Relaxed crystal structures

BaCaTiO4 (P21/c), relaxed in r2SCAN:
{"group": "P2_1/n", "cell": {"a": 6.223, "b": 7.417, "c": 9.741, "beta": 87.87}, "sites": [["Ba", "4e", 0.2734, 0.3104, 0.5764], ["Ca", "4e", 0.2225, 0.9678, 0.275], ["Ti", "4e", 0.2113, 0.7635, 0.5739], ["O", "4e", 0.2601, -0.0157, 0.5087], ["O", "4e", -0.0249, 0.7549, 0.6923], ["O", "4e", 0.4423, 0.665, 0.6591], ["O", "4e", 0.1643, 0.6325, 0.4211]]}

CaY2O4 (Pnma), relaxed in r2SCAN:
{"group": "Pnma", "cell": {"a": 9.782, "b": 3.369, "c": 11.724}, "sites": [["Ca", "4c", 0.2459, 0.25, 0.1466], ["Y", "4c", 0.0855, 0.25, 0.3883], ["Y", "4c", 0.0723, 0.25, 0.8864], ["O", "4c", 0.0745, 0.25, 0.583], ["O", "4c", 0.2813, 0.25, 0.8129], ["O", "4c", 0.3626, 0.25, 0.5169], ["O", "4c", 0.5055, 0.25, 0.2891]]}

CaYScO4 (Pnma), relaxed in r2SCAN:
{"group": "Pbnm", "cell": {"a": 5.642, "b": 9.646, "c": 6.54}, "sites": [["Sc", "4a", 0, 0, 0], ["Y", "4c", 0.0699, 0.3222, 0.25], ["Ca", "4c", 0.9301, 0.6743, 0.25], ["O", "4c", 0.2356, 0.0369, 0.25], ["O", "4c", 0.7561, 0.9542, 0.25], ["O", "8d", 0.3607, 0.2987, -0.001]]}

CaNdScO4 (Pnma), relaxed in r2SCAN:
{"group": "Pbnm", "cell": {"a": 5.774, "b": 9.779, "c": 6.659}, "sites": [["Sc", "4a", 0, 0, 0], ["Nd", "4c", 0.0704, 0.3236, 0.25], ["Ca", "4c", 0.9275, 0.6764, 0.25], ["O", "4c", 0.2326, 0.0444, 0.25], ["O", "4c", 0.7653, 0.9586, 0.25], ["O", "8d", 0.364, 0.302, 0.0004]]}

CaTbScO4 (Pnma), relaxed in r2SCAN:
{"group": "Pbnm", "cell": {"a": 5.653, "b": 9.653, "c": 6.554}, "sites": [["Sc", "4a", 0, 0, 0], ["Tb", "4c", 0.0701, 0.3224, 0.25], ["Ca", "4c", 0.9298, 0.6747, 0.25], ["O", "4c", 0.2354, 0.0376, 0.25], ["O", "4c", 0.7569, 0.9546, 0.25], ["O", "8d", 0.3612, 0.299, -0.001]]}

CaYScO4 (Pnma), relaxed in r2SCAN:
{"group": "Pnma", "cell": {"a": 9.371, "b": 3.257, "c": 11.51}, "sites": [["Ca", "4c", 0.2541, 0.25, 0.1491], ["Y", "4c", 0.0986, 0.25, 0.3903], ["Sc", "4c", 0.0622, 0.25, 0.889], ["O", "4c", 0.0714, 0.25, 0.5846], ["O", "4c", 0.2639, 0.25, 0.813], ["O", "4c", 0.3655, 0.25, 0.5102], ["O", "4c", 0.5086, 0.25, 0.2952]]}

CaDyScO4 (Pnma), relaxed in r2SCAN:
{"group": "Pbnm", "cell": {"a": 5.634, "b": 9.641, "c": 6.537}, "sites": [["Sc", "4a", 0, 0, 0], ["Dy", "4c", 0.0697, 0.3224, 0.25], ["Ca", "4c", 0.9303, 0.6744, 0.25], ["O", "4c", 0.2361, 0.0363, 0.25], ["O", "4c", 0.7557, 0.9541, 0.25], ["O", "8d", 0.3609, 0.2986, -0.0012]]}

CaY2O4 (Pnma), relaxed in r2SCAN:
{"group": "Pbnm", "cell": {"a": 5.748, "b": 9.974, "c": 6.778}, "sites": [["Y", "4a", 0, 0, 0], ["Y", "4c", 0.0567, 0.325, 0.25], ["Ca", "4c", 0.9422, 0.6729, 0.25], ["O", "4c", 0.2528, 0.0271, 0.25], ["O", "4c", 0.7455, 0.9596, 0.25], ["O", "8d", 0.3436, 0.2899, -0.0016]]}

CaTbScO4 (Pnma), relaxed in r2SCAN:
{"group": "Pnma", "cell": {"a": 9.314, "b": 3.273, "c": 11.542}, "sites": [["Ca", "4c", 0.2585, 0.25, 0.1506], ["Tb", "4c", 0.105, 0.25, 0.3925], ["Sc", "4c", 0.0583, 0.25, 0.8879], ["O", "4c", 0.0679, 0.25, 0.5861], ["O", "4c", 0.2593, 0.25, 0.8107], ["O", "4c", 0.3627, 0.25, 0.5078], ["O", "4c", 0.5128, 0.25, 0.2955]]}

CaDyScO4 (Pnma), relaxed in r2SCAN:
{"group": "Pnma", "cell": {"a": 9.333, "b": 3.261, "c": 11.499}, "sites": [["Ca", "4c", 0.2562, 0.25, 0.1499], ["Dy", "4c", 0.1014, 0.25, 0.3915], ["Sc", "4c", 0.0607, 0.25, 0.8884], ["O", "4c", 0.0694, 0.25, 0.5853], ["O", "4c", 0.2625, 0.25, 0.8123], ["O", "4c", 0.3641, 0.25, 0.5093], ["O", "4c", 0.5099, 0.25, 0.2946]]}

CaTbScO4 (P212121), relaxed in r2SCAN:
{"group": "P2_12_12_1", "cell": {"a": 5.596, "b": 5.804, "c": 11.6}, "sites": [["Sc", "4a", -0.0021, 0.0071, -0.0015], ["Tb", "4a", 0.0096, 0.07, 0.3508], ["Ca", "4a", -0.0047, 0.9434, 0.6503], ["O", "4a", 0.1857, 0.3092, 0.0402], ["O", "4a", 0.7937, 0.7037, 0.9656], ["O", "4a", 0.9008, 0.9503, 0.1778], ["O", "4a", 0.119, 0.0484, 0.8294]]}
